Relaxed point defects in Bi3Al5O12 (Ia-3d)

Each is one defect in a periodic cell, named by the atoms that it adds and removes. Nearby atoms may have rearranged, and its site needn't be the most stable one. Unless it was free, the lattice is the bulk crystal's, which may come from another functional.

Al in place of one O atom (Al21Bi12O47, charge -1), loosely relaxed in r2SCAN:
80
Lattice="6.1343 6.1343 -6.1343 6.1343 6.1343 6.1343 6.1343 -6.1343 -6.1343" pbc="T T T"
Al 9.262 3.007 -9.241
Al 10.579 -0.124 -8.905
O 9.475 1.221 -8.629
O 13.726 2.911 -8.641
Al 12.298 3.05 -7.643
O 8.764 3.391 -7.471
O 11.077 -0.785 -7.364
O 8.036 -0.488 -6.74
O 11.72 1.778 -6.554
O 12.825 4.329 -6.496
Al 9.498 -1.477 -6.264
Al 9.446 4.493 -6.291
Al 6.567 5.724 -6.308
Al 6.156 -0.008 -6.154
Bi 9.156 1.49 -6.081
Bi 15.263 4.567 -6.118
Al 12.24 6.119 -6.117
Al 12.231 0.005 -6.017
O 8.213 5.561 -5.867
O 6.758 1.747 -5.774
O 13.919 6.5 -5.472
O 10.43 -0.321 -5.176
O 8.872 -2.553 -4.861
O 14.741 2.653 -4.886
O 9.838 3.47 -4.904
Al 6.128 2.989 -4.66
Bi 12.207 3.06 -4.558
Bi 6.609 -2.722 -4.434
O 6.658 -0.369 -4.313
O 12.698 0.592 -4.288
O 11.709 5.54 -4.327
O 8.851 1.341 -3.604
O 15.664 4.797 -3.566
Bi 6.844 6.492 -3.596
O 9.757 7.541 -3.616
O 13.584 8.621 -3.61
O 4.839 2.479 -3.547
O 7.366 3.472 -3.543
Bi 4.589 0.011 -3.073
Al 9.142 3.16 -3.095
Al 7.731 0.13 -3.003
Bi 10.731 0.107 -3.022
Al 10.604 6.13 -3.042
Bi 13.731 6.058 -3.048
O 4.945 -2.524 -2.684
O 2.664 1.17 -2.604
O 10.917 2.607 -2.621
O 13.49 3.552 -2.619
O 8.885 -1.119 -2.44
O 9.545 4.875 -2.431
O 11.812 6.666 -1.8
O 6.613 0.641 -1.741
Bi 6.097 3.118 -1.623
Bi 12.296 9.069 -1.622
Al 12.193 3.099 -1.505
O 8.459 2.71 -1.268
O 3.546 3.254 -1.251
O 9.852 8.803 -1.219
O 4.453 -0.403 -0.674
O 12.501 1.695 -0.458
O 7.913 6.533 -0.459
O 10.193 0.513 -0.422
O 11.724 4.389 -0.409
Bi 9.205 4.716 -0.171
Al 8.826 1.576 -0.014
Al 9.186 7.67 0.002
Bi 3.203 1.503 0.247
O 11.755 10.345 0.276
O 5.532 1.827 0.425
O 6.689 4.362 0.43
O 10.481 6.572 0.541
Al 11.205 1.299 0.83
O 9.832 2.434 1.219
Al 6.14 3.104 1.517
O 8.878 4.799 2.458
O 4.957 3.707 2.702
Al 7.718 6.035 2.981
Al 3.218 3.133 3.128
Al 9.142 9.107 3.087
O 6.653 5.383 4.225

Al in place of one O atom (Al21Bi12O47, charge -3), loosely relaxed in r2SCAN:
80
Lattice="6.1343 6.1343 -6.1343 6.1343 6.1343 6.1343 6.1343 -6.1343 -6.1343" pbc="T T T"
Al 10.547 -0.132 -8.836
O 13.71 3.046 -8.829
O 9.437 1.216 -8.585
Al 12.312 3.072 -7.777
O 8.634 3.422 -7.428
O 11.122 -0.788 -7.336
O 8.081 -0.489 -6.721
O 11.846 1.8 -6.617
O 12.866 4.315 -6.555
Al 9.624 -1.419 -6.261
Al 9.356 4.554 -6.282
Al 6.152 -0.071 -6.13
Bi 15.31 4.552 -6.099
Al 12.223 6.12 -6.132
Al 12.286 0.042 -6.006
Bi 9.06 1.522 -6.015
O 8.12 5.647 -5.91
O 6.725 1.709 -5.677
O 13.93 6.448 -5.515
O 10.512 -0.117 -5.199
O 14.748 2.642 -4.89
O 9.774 3.513 -4.913
Al 4.848 -4.81 -4.822
Bi 6.779 -3.053 -4.796
O 9.358 -2.391 -4.825
Bi 12.216 3.08 -4.686
Al 6.108 3.034 -4.642
O 6.666 -0.55 -4.349
O 12.743 0.643 -4.268
O 11.693 5.55 -4.345
O 8.792 1.304 -3.645
Bi 6.869 6.379 -3.551
O 9.76 7.567 -3.577
O 4.837 2.525 -3.539
O 7.365 3.477 -3.531
O 15.658 4.807 -3.542
O 13.513 8.607 -3.51
Al 7.711 0.029 -3.053
Al 9.12 3.157 -3.108
Bi 4.605 -0.194 -3.018
Bi 10.759 0.159 -3.037
Bi 13.693 6.034 -3.032
Al 10.604 6.147 -3.04
Al 15.304 9.157 -3.043
O 10.877 2.598 -2.712
O 13.477 3.564 -2.703
O 4.794 -2.532 -2.602
O 2.717 1.162 -2.611
O 8.949 -1.062 -2.358
O 9.532 4.882 -2.439
O 6.6 0.603 -1.792
O 11.828 6.642 -1.793
Bi 6.061 3.026 -1.591
Al 12.184 3.04 -1.611
Bi 12.346 9.141 -1.585
O 8.505 2.649 -1.301
O 3.529 3.315 -1.285
O 9.778 8.807 -1.21
O 12.604 1.564 -0.793
O 4.478 -0.51 -0.713
O 11.699 4.353 -0.546
O 7.945 6.492 -0.445
Al 0.308 -0.196 -0.22
O 10.319 0.542 -0.185
Bi 9.247 4.681 -0.174
Al 8.834 1.536 -0.026
Al 9.196 7.648 0.005
Bi 3.032 1.64 0.287
O 11.742 10.422 0.312
O 5.666 1.829 0.413
O 6.665 4.377 0.472
O 10.48 6.521 0.501
O 9.59 2.441 1.312
Al 6.121 3.109 1.551
O 8.817 4.793 2.488
O 5.044 3.739 2.831
Al 7.722 6.071 3.029
Al 3.258 3.191 3.11
Al 9.158 9.09 3.084
O 6.632 5.342 4.219

Al in place of one O atom (Al21Bi12O47, charge +2, atomic moments summing to 0.7 μB), loosely relaxed in r2SCAN:
80
Lattice="6.1343 6.1343 -6.1343 6.1343 6.1343 6.1343 6.1343 -6.1343 -6.1343" pbc="T T T"
Al 9.221 3.041 -9.18
Al 10.698 -0.057 -9.124
O 13.613 2.468 -8.67
O 9.579 1.219 -8.57
Al 12.266 3.013 -7.606
O 8.664 3.471 -7.411
O 7.953 -0.439 -6.699
O 11.688 1.745 -6.532
O 12.841 4.29 -6.516
O 6.47 -4.508 -6.444
Al 9.233 -1.548 -6.167
Al 9.261 4.565 -6.15
Bi 9.201 1.547 -6.147
Bi 15.299 4.557 -6.084
Al 12.246 6.07 -6.115
O 6.725 1.85 -5.795
O 7.985 5.663 -5.601
O 10.493 -0.459 -5.53
O 13.968 6.483 -5.521
Al 5.096 -4.684 -5.095
O 8.752 -2.66 -4.855
O 14.761 2.641 -4.881
O 9.799 3.484 -4.857
Al 6.147 3.07 -4.634
Bi 12.221 3.057 -4.523
O 12.712 0.536 -4.378
Bi 6.504 -2.583 -4.319
O 6.575 -0.208 -4.342
O 11.811 5.5 -4.303
O 8.848 1.291 -3.632
O 15.728 4.816 -3.609
O 9.622 7.386 -3.634
O 4.87 2.472 -3.532
O 7.388 3.648 -3.503
O 13.549 8.599 -3.504
Bi 10.737 -0.097 -3.242
Bi 4.619 0.089 -3.067
Al 9.199 3.074 -3.067
Al 10.713 6.102 -3.054
Bi 7.622 6.154 -3.087
Al 7.705 0.102 -3.014
Bi 13.783 6.071 -3.041
Al 9.268 9.186 -3.009
O 4.887 -2.545 -2.611
O 10.975 2.554 -2.584
O 13.527 3.551 -2.565
O 8.785 -1.243 -2.522
O 2.655 1.222 -2.536
O 9.54 4.895 -2.478
O 5.714 5.512 -1.774
O 11.831 6.698 -1.801
O 6.569 0.575 -1.746
Bi 6.144 3.084 -1.561
Bi 12.275 9.106 -1.581
Al 12.24 3.025 -1.441
O 8.534 2.644 -1.299
O 3.661 3.447 -1.267
O 9.818 8.779 -1.252
O 4.356 -0.42 -0.555
O 7.963 6.504 -0.61
O 10.413 0.482 -0.311
O 11.752 4.344 -0.34
Al 8.941 1.5 -0.062
Bi 9.245 4.62 0
Al 6.163 6.113 -0.006
Al 12.272 6.186 -0.021
Al 9.194 7.661 -0.015
Bi 3.228 1.516 0.084
O 6.726 4.306 0.411
O 11.748 10.493 0.379
O 5.516 1.773 0.455
O 10.454 6.55 0.55
O 9.739 2.46 1.247
Al 6.151 3.054 1.524
O 8.849 4.813 2.418
O 4.878 3.635 2.629
Al 7.729 6.084 2.961
Al 9.181 9.154 3.083
O 6.619 5.448 4.176
Al 6.395 5.87 5.851

Al in place of one O atom (Al21Bi12O47, charge +4, atomic moments summing to 0.6 μB), loosely relaxed in r2SCAN:
80
Lattice="6.1343 6.1343 -6.1343 6.1343 6.1343 6.1343 6.1343 -6.1343 -6.1343" pbc="T T T"
O 11.573 0.143 -10.151
Al 10.778 -1.116 -9.117
O 13.563 2.557 -8.717
Al 12.219 3.013 -7.623
O 9.79 -2.388 -7.545
O 8.719 3.512 -7.418
O 7.864 -0.42 -6.642
O 11.627 1.719 -6.606
O 12.806 4.301 -6.533
Al 6.616 5.857 -6.405
Al 9.189 -1.475 -6.167
Bi 9.179 1.528 -6.104
Al 9.322 4.566 -6.133
Bi 15.116 4.581 -6.133
Al 12.217 6.063 -6.047
O 6.673 1.817 -5.658
O 10.449 -0.416 -5.487
O 8.141 5.751 -5.548
O 13.858 6.52 -5.412
O 8.662 -2.585 -4.851
O 14.704 2.605 -4.856
O 9.792 3.451 -4.857
Al 6.243 3.198 -4.647
Bi 12.203 3.073 -4.478
Bi 6.457 -2.661 -4.445
O 12.66 0.6 -4.376
O 6.628 -0.523 -4.278
O 11.74 5.471 -4.305
O 15.32 4.854 -3.702
O 9.64 7.438 -3.659
O 8.787 1.294 -3.626
O 4.872 3.203 -3.53
O 7.451 3.719 -3.471
O 13.578 8.74 -3.502
Bi 10.73 -0.031 -3.149
Al 15.142 3.039 -3.057
Al 9.178 3.088 -3.07
Bi 4.603 -0.037 -2.952
Al 7.715 0.066 -2.977
Al 10.716 6.123 -3.038
Bi 13.848 6.312 -2.956
Al 9.242 9.222 -2.982
Bi 7.598 6.156 -2.94
O 4.849 -2.494 -2.653
O 10.892 2.502 -2.573
O 8.778 -1.258 -2.474
O 2.785 1.259 -2.538
O 13.419 3.345 -2.499
O 9.57 4.911 -2.411
O 6.618 0.579 -1.697
O 5.813 5.384 -1.695
O 11.773 6.732 -1.746
Bi 6.218 3.041 -1.461
Bi 12.169 9.072 -1.526
Al 12.125 2.954 -1.406
O 8.484 2.731 -1.259
O 9.807 8.776 -1.234
O 4.371 -0.384 -0.594
O 7.972 6.53 -0.581
O 10.102 0.507 -0.425
O 11.701 4.31 -0.328
O 12.405 1.571 -0.154
Bi 9.264 4.694 -0.069
Al 8.744 1.561 -0.015
Al 6.116 6.116 0.027
Al 12.248 6.185 0.011
Al 9.213 7.678 0.035
Bi 3.295 1.551 0.193
O 11.902 10.528 0.26
O 5.509 1.806 0.533
O 6.726 4.325 0.457
O 10.476 6.564 0.618
Al 10.978 1.207 0.935
O 9.717 2.376 1.363
Al 6.122 3.132 1.586
O 8.882 4.963 2.431
O 4.845 3.673 2.683
Al 7.735 6.235 2.928
Al 9.126 3.28 3.057
O 6.684 5.595 4.16

Al in place of one O atom (Al21Bi12O47, charge -2, atomic moments summing to 0.7 μB), loosely relaxed in r2SCAN:
80
Lattice="6.1343 6.1343 -6.1343 6.1343 6.1343 6.1343 6.1343 -6.1343 -6.1343" pbc="T T T"
Al 10.816 1.482 -10.548
O 9.754 1.173 -9.05
Al 10.68 -0.364 -8.897
O 13.68 2.931 -8.837
Al 12.284 3.09 -7.781
O 8.635 3.382 -7.454
O 11.096 -0.806 -7.295
O 8.11 -0.461 -6.751
O 11.81 1.795 -6.635
O 12.837 4.33 -6.577
Al 9.614 -1.438 -6.264
Al 9.27 4.565 -6.283
Al 6.151 -0.067 -6.135
Bi 15.35 4.534 -6.056
Al 12.233 6.111 -6.147
Al 12.277 0.034 -6
Bi 9.065 1.519 -5.948
O 7.975 5.605 -5.87
O 6.737 1.729 -5.67
O 13.973 6.472 -5.565
O 10.493 -0.139 -5.179
O 14.746 2.641 -4.904
O 9.743 3.521 -4.925
Bi 6.743 -3.113 -4.849
O 9.338 -2.436 -4.844
Bi 12.214 3.07 -4.703
Al 6.112 3.044 -4.62
O 6.64 -0.565 -4.369
O 12.702 0.653 -4.256
O 11.776 5.556 -4.323
O 8.757 1.305 -3.685
O 15.676 4.713 -3.583
O 9.822 7.572 -3.586
O 4.855 2.478 -3.52
O 7.371 3.521 -3.516
O 13.506 8.594 -3.467
Bi 7.082 6.374 -3.426
Al 7.684 0.014 -3.077
Bi 10.743 0.12 -3.051
Al 9.136 3.167 -3.115
Bi 13.71 6.015 -3.057
Bi 4.584 -0.15 -3.043
Al 10.65 6.151 -3.036
O 10.889 2.585 -2.747
O 13.473 3.611 -2.725
O 4.774 -2.516 -2.635
O 2.695 1.175 -2.601
O 9.581 4.879 -2.457
O 8.905 -1.095 -2.401
O 6.571 0.598 -1.812
O 11.878 6.64 -1.796
Bi 6.11 2.97 -1.566
Al 12.178 3.06 -1.639
Bi 12.326 9.164 -1.563
O 8.566 2.592 -1.341
O 3.521 3.29 -1.284
O 9.782 8.81 -1.216
O 12.649 1.607 -0.814
O 4.415 -0.483 -0.667
O 11.705 4.349 -0.535
O 7.916 6.511 -0.438
Bi 9.235 4.683 -0.185
Al 8.947 1.536 -0.026
Al 9.185 7.647 -0.012
O 10.477 0.561 0.111
Bi 3.051 1.625 0.272
O 5.647 1.81 0.42
O 11.696 10.464 0.384
O 6.672 4.358 0.476
O 10.475 6.526 0.492
O 9.525 2.64 1.234
Al 6.119 3.094 1.561
O 8.766 4.851 2.499
O 5.039 3.763 2.825
Al 9.12 3.123 3.048
Al 3.24 3.181 3.103
Al 7.673 6.107 3.063
Al 9.156 9.067 3.087
O 6.57 5.374 4.244
Al 6.297 6.027 5.925

Bi in place of one O atom (Al20Bi13O47, charge +1), loosely relaxed in r2SCAN:
80
Lattice="6.1343 6.1343 -6.1343 6.1343 6.1343 6.1343 6.1343 -6.1343 -6.1343" pbc="T T T"
Bi 11.047 0.756 -10.291
O 13.58 2.567 -8.735
Al 10.385 -0.966 -8.401
O 9.781 0.73 -8.323
Al 12.237 3.074 -7.688
O 8.696 3.513 -7.493
O 9.762 -2.343 -7.442
O 6.682 -4.38 -6.566
O 7.863 -0.408 -6.629
O 11.668 1.797 -6.59
O 12.844 4.347 -6.586
Bi 9.233 1.549 -6.196
Al 9.247 4.597 -6.205
Bi 15.271 4.612 -6.175
Al 12.277 6.12 -6.141
Al 9.123 -1.481 -6.02
O 6.642 1.871 -5.741
O 7.99 5.761 -5.708
O 10.446 -0.384 -5.563
O 14.069 6.547 -5.604
O 14.679 2.603 -4.932
O 9.783 3.503 -4.922
O 8.689 -2.655 -4.822
Bi 6.301 -2.874 -4.561
Bi 12.224 3.062 -4.617
Al 6.128 3.153 -4.616
O 12.661 0.662 -4.387
O 6.529 -0.369 -4.317
O 11.879 5.572 -4.344
O 8.802 1.284 -3.663
O 15.517 4.67 -3.666
O 9.616 7.385 -3.725
O 4.845 2.578 -3.498
O 7.424 3.645 -3.504
O 13.568 8.64 -3.436
Al 15.168 2.975 -3.16
Bi 10.71 0.023 -3.115
Al 7.685 0.057 -3.057
Bi 4.627 0.184 -3.143
Al 9.229 3.082 -3.138
Al 10.717 6.12 -3.109
Bi 13.767 6.132 -3.116
Al 9.225 9.2 -3.052
Bi 7.575 6.115 -2.998
O 4.831 -2.505 -2.697
O 10.981 2.451 -2.679
O 13.442 3.595 -2.639
O 9.694 4.813 -2.553
O 8.778 -1.234 -2.5
O 2.624 1.315 -2.503
O 6.585 0.592 -1.779
O 11.811 6.738 -1.829
O 5.87 5.348 -1.635
Bi 6.371 2.952 -1.463
Al 12.199 3.04 -1.517
Bi 12.213 9.126 -1.547
O 8.636 2.62 -1.322
O 9.798 8.777 -1.287
O 10.514 0.452 -0.676
O 7.905 6.601 -0.588
O 4.365 -0.38 -0.541
O 11.629 4.363 -0.459
Bi 9.266 4.647 -0.109
Al 9.204 1.55 -0.003
Al 6.177 6.121 0.043
Al 12.247 6.197 -0.011
Al 9.178 7.676 -0.042
Bi 3.169 1.498 0.096
O 11.794 10.58 0.357
O 5.603 1.79 0.46
O 6.752 4.325 0.503
O 10.462 6.603 0.566
O 9.505 2.845 1.201
Al 6.155 3.07 1.569
O 8.828 5.051 2.382
O 4.86 3.601 2.649
Al 7.682 6.235 2.943
Al 9.113 3.379 2.965
O 6.617 5.509 4.121
Al 6.335 6.057 5.755

Bi in place of one O atom (Al20Bi13O47, charge +3), loosely relaxed in r2SCAN:
80
Lattice="6.1343 6.1343 -6.1343 6.1343 6.1343 6.1343 6.1343 -6.1343 -6.1343" pbc="T T T"
Bi 10.729 0.395 -10.386
O 9.751 -1.392 -9.446
O 13.558 2.487 -8.743
O 9.757 0.911 -8.395
Al 10.332 -0.773 -7.842
Al 12.236 3.011 -7.681
O 8.679 3.496 -7.454
O 9.734 -2.472 -7.293
O 7.88 -0.408 -6.703
O 6.686 -4.369 -6.564
O 12.848 4.334 -6.623
O 11.735 1.771 -6.536
Bi 15.151 4.608 -6.334
Al 9.268 4.61 -6.199
Bi 9.148 1.606 -6.122
Al 9.005 -1.54 -5.946
O 10.415 -0.443 -5.905
O 6.679 1.854 -5.731
O 8.027 5.763 -5.682
O 5.652 4.557 -5.647
O 14.775 2.692 -4.896
O 9.796 3.518 -4.904
O 8.545 -2.669 -4.747
Bi 6.227 -2.905 -4.569
Bi 12.281 3.049 -4.623
Al 6.135 3.15 -4.617
O 6.607 -0.578 -4.364
O 12.696 0.632 -4.376
O 11.861 5.567 -4.356
O 8.801 1.278 -3.664
O 9.613 7.388 -3.703
O 4.893 2.471 -3.502
O 7.426 3.66 -3.512
O 13.568 8.622 -3.444
Al 7.687 0.025 -3.082
Bi 4.631 0.124 -3.124
Al 9.222 3.124 -3.124
Al 10.72 6.127 -3.109
Bi 13.75 6.097 -3.096
Bi 7.587 6.189 -3.072
Bi 10.738 0.106 -3.036
Al 9.223 9.16 -3.045
O 4.848 -2.576 -2.676
O 11.009 2.487 -2.685
O 13.537 3.631 -2.653
O 8.785 -1.255 -2.484
O 2.682 1.274 -2.531
O 9.632 4.878 -2.495
O 11.869 6.744 -1.861
O 6.566 0.601 -1.846
O 5.938 5.43 -1.703
Bi 12.232 9.154 -1.601
Bi 6.342 2.984 -1.533
Al 12.27 3.052 -1.538
O 8.624 2.671 -1.337
O 9.8 8.787 -1.282
O 10.49 0.48 -0.776
O 4.372 -0.379 -0.604
O 8.014 6.558 -0.568
O 11.728 4.346 -0.435
Al 9.155 1.539 -0.101
Bi 9.258 4.651 -0.061
Al 6.123 0.004 -0.034
Al 6.265 6.138 0.03
Al 12.266 6.173 -0.034
Al 9.241 7.7 0.006
Bi 3.208 1.513 0.078
O 7.873 0.439 0.433
O 5.572 1.793 0.429
O 6.782 4.329 0.481
O 10.504 6.572 0.545
O 9.746 2.587 1.268
Al 6.161 3.062 1.535
O 8.838 4.928 2.397
O 4.859 3.58 2.625
Al 7.723 6.171 2.943
Al 9.175 3.238 3.023
Al 9.182 9.143 3.039
O 6.613 5.515 4.143
Al 6.404 6.085 5.796

Bi in place of one O atom (Al20Bi13O47, charge +5), loosely relaxed in r2SCAN:
80
Lattice="6.1343 6.1343 -6.1343 6.1343 6.1343 6.1343 6.1343 -6.1343 -6.1343" pbc="T T T"
Bi 10.906 0.566 -10.243
O 9.728 -1.178 -9.67
O 13.539 2.498 -8.796
O 9.716 1.014 -8.416
Al 10.272 -0.702 -7.906
Al 12.248 3.02 -7.69
O 9.698 -2.383 -7.462
O 8.624 3.5 -7.407
O 7.887 -0.382 -6.709
O 6.739 -4.361 -6.557
O 11.777 1.764 -6.555
O 12.852 4.332 -6.612
Bi 15.15 4.541 -6.326
Al 9.26 4.613 -6.177
Bi 9.08 1.618 -6.051
Al 9.012 -1.542 -6.021
O 10.425 -0.455 -5.909
O 6.671 1.85 -5.717
O 8.025 5.8 -5.681
O 5.718 4.55 -5.619
O 14.04 6.516 -5.602
O 14.768 2.654 -4.925
O 9.794 3.529 -4.874
O 8.562 -2.643 -4.793
Bi 6.31 -2.776 -4.586
Bi 12.249 3.047 -4.632
Al 6.146 3.157 -4.594
O 6.62 -0.578 -4.355
O 12.699 0.55 -4.422
O 11.838 5.559 -4.355
O 8.81 1.258 -3.692
O 9.61 7.382 -3.695
O 4.869 2.528 -3.499
O 7.464 3.638 -3.487
O 13.518 8.639 -3.423
Bi 10.8 -0.048 -3.222
Al 7.703 0.028 -3.061
Bi 4.613 0.104 -3.081
Al 9.247 3.05 -3.089
Al 10.738 6.146 -3.1
Bi 13.7 6.138 -3.135
Al 9.207 9.164 -3.066
Al 3.03 -2.969 -3.025
Bi 7.77 6.063 -3.043
O 4.845 -2.558 -2.672
O 11.012 2.463 -2.655
O 13.545 3.643 -2.699
O 8.8 -1.254 -2.476
O 2.674 1.276 -2.541
O 9.596 4.907 -2.484
O 6.59 0.604 -1.818
O 5.871 5.495 -1.819
O 11.84 6.762 -1.841
Al 12.295 3.042 -1.553
Bi 12.229 9.166 -1.56
Bi 6.308 2.97 -1.54
O 8.629 2.635 -1.306
O 9.78 8.762 -1.311
O 8.05 6.481 -0.659
O 4.361 -0.379 -0.611
O 11.743 4.349 -0.448
O 10.539 0.462 -0.318
Al 9.114 1.518 -0.064
Al 6.249 6.14 -0.054
Al 6.128 0 -0.024
Bi 3.153 1.497 0.009
Bi 9.242 4.627 0.032
Al 12.254 6.18 -0.048
Al 9.247 7.665 -0.023
O 5.594 1.795 0.425
O 6.785 4.332 0.421
O 10.486 6.536 0.559
O 9.696 2.361 1.416
Al 6.156 3.081 1.517
O 8.835 4.879 2.427
O 4.844 3.66 2.585
Al 7.723 6.156 2.946
Al 9.179 9.171 2.995
O 6.56 5.548 4.139
Al 6.356 6.095 5.799

Bi in place of one O atom (Al20Bi13O47, charge -1), loosely relaxed in r2SCAN:
80
Lattice="6.1343 6.1343 -6.1343 6.1343 6.1343 6.1343 6.1343 -6.1343 -6.1343" pbc="T T T"
Bi 11.297 0.75 -10.363
O 13.622 2.574 -8.723
Al 10.391 -0.756 -8.453
O 9.447 0.724 -8.134
Al 12.24 3.053 -7.716
O 9.763 -2.271 -7.537
O 8.733 3.449 -7.483
O 6.804 -4.312 -6.712
O 11.664 1.791 -6.603
O 12.819 4.332 -6.597
O 7.808 -0.48 -6.485
Al 9.289 4.559 -6.226
Al 9.152 -1.506 -6.051
Bi 9.139 1.491 -6.125
Bi 15.361 4.627 -6.131
Al 12.277 6.115 -6.147
O 8.038 5.723 -5.786
O 6.643 1.838 -5.739
O 10.449 -0.401 -5.581
O 14.082 6.54 -5.589
O 8.757 -2.705 -4.857
O 14.72 2.637 -4.921
O 9.804 3.53 -4.893
Bi 12.213 3.072 -4.662
Bi 6.355 -2.876 -4.597
Al 6.118 3.121 -4.618
O 12.682 0.666 -4.369
O 11.812 5.561 -4.391
O 6.485 -0.346 -4.272
O 15.565 4.733 -3.722
O 9.615 7.37 -3.728
O 8.774 1.3 -3.575
O 4.852 2.572 -3.492
O 7.413 3.641 -3.519
O 13.592 8.614 -3.466
Bi 13.753 6.153 -3.154
Bi 4.617 0.117 -3.089
Bi 10.684 0.055 -3.082
Al 15.216 3.033 -3.145
Al 9.224 3.101 -3.121
Al 10.711 6.106 -3.114
Al 9.252 9.191 -3.063
Al 7.673 0.041 -3.034
Bi 7.576 6.163 -2.947
O 4.858 -2.443 -2.713
O 10.987 2.473 -2.684
O 13.459 3.677 -2.687
O 8.783 -1.259 -2.568
O 2.626 1.344 -2.519
O 9.72 4.799 -2.509
O 6.584 0.58 -1.758
O 11.812 6.705 -1.826
Al 12.226 3.096 -1.568
O 5.86 5.334 -1.586
Bi 12.218 9.119 -1.551
Bi 6.31 2.994 -1.479
O 8.607 2.673 -1.297
O 9.828 8.756 -1.29
O 10.358 0.448 -0.869
O 4.376 -0.396 -0.594
O 11.598 4.348 -0.455
O 7.901 6.618 -0.526
Bi 9.246 4.636 -0.086
Bi 3.111 1.472 0.038
Al 9.2 1.551 -0.023
Al 12.217 6.171 0.013
Al 9.19 7.688 -0.021
Al 6.164 6.124 0.075
O 11.73 10.46 0.292
O 5.62 1.79 0.446
O 6.756 4.323 0.524
O 10.454 6.596 0.573
O 9.543 2.806 1.208
Al 6.17 3.049 1.568
O 8.797 5.016 2.456
O 4.888 3.572 2.662
Al 9.149 3.315 2.972
Al 7.664 6.237 2.994
O 6.575 5.542 4.183
Al 6.316 6.117 5.855

Bi in place of one O atom (Al20Bi13O47, charge -3), loosely relaxed in r2SCAN:
80
Lattice="6.1343 6.1343 -6.1343 6.1343 6.1343 6.1343 6.1343 -6.1343 -6.1343" pbc="T T T"
Bi 11.142 0.761 -10.408
O 13.656 2.648 -8.734
Al 10.404 -0.755 -8.444
O 9.446 0.707 -8.108
Al 12.242 3.1 -7.765
O 9.796 -2.24 -7.516
O 8.694 3.447 -7.478
O 11.73 1.836 -6.629
O 12.849 4.352 -6.608
O 7.829 -0.491 -6.432
Al 9.289 4.581 -6.25
Bi 15.314 4.628 -6.178
Al 6.089 -0.03 -6.058
Bi 9.081 1.507 -6.107
Al 9.248 -1.429 -6.045
O 7.969 5.636 -5.787
O 6.641 1.787 -5.659
O 10.512 -0.277 -5.626
O 14.061 6.52 -5.589
O 14.707 2.636 -4.935
O 9.777 3.533 -4.918
Bi 6.586 -3.124 -4.733
O 9.109 -2.473 -4.723
Bi 12.225 3.072 -4.709
Al 6.088 3.105 -4.603
O 12.696 0.687 -4.37
O 11.805 5.56 -4.375
O 6.479 -0.457 -4.233
O 15.575 4.72 -3.701
O 8.745 1.278 -3.604
O 9.754 7.456 -3.621
O 4.835 2.588 -3.472
O 7.393 3.637 -3.537
O 13.608 8.6 -3.434
Bi 7.512 6.221 -3.16
Bi 10.676 0.065 -3.089
Al 15.231 3.006 -3.147
Al 9.171 3.118 -3.147
Al 10.731 6.108 -3.07
Bi 13.774 6.128 -3.149
Bi 4.598 0.005 -2.98
Al 7.657 0.011 -3.031
Al 9.337 9.23 -2.997
O 10.921 2.504 -2.769
O 4.791 -2.447 -2.662
O 13.457 3.667 -2.689
O 2.631 1.326 -2.57
O 8.809 -1.228 -2.465
O 9.659 4.832 -2.539
O 6.587 0.592 -1.752
O 11.861 6.658 -1.792
Al 12.158 3.087 -1.64
O 5.898 5.373 -1.63
Bi 12.292 9.109 -1.524
Bi 6.256 2.997 -1.441
O 8.58 2.674 -1.329
O 9.848 8.774 -1.247
O 10.31 0.449 -0.891
O 12.756 1.671 -0.835
O 4.412 -0.455 -0.618
O 7.932 6.615 -0.569
O 11.585 4.331 -0.514
Bi 9.268 4.639 -0.13
Al 6.108 0.014 0.003
Al 9.145 1.553 -0.047
Al 6.208 6.169 0.033
Al 9.203 7.675 -0.017
Bi 2.848 1.579 0.288
O 11.713 10.439 0.292
O 5.726 1.815 0.481
O 6.718 4.359 0.531
O 10.455 6.569 0.562
O 9.446 2.813 1.174
Al 6.202 3.075 1.601
O 8.771 4.999 2.474
O 5.004 3.626 2.784
Al 9.158 3.299 2.964
Al 7.65 6.236 3.013
O 6.564 5.449 4.166
Al 6.261 6.056 5.834
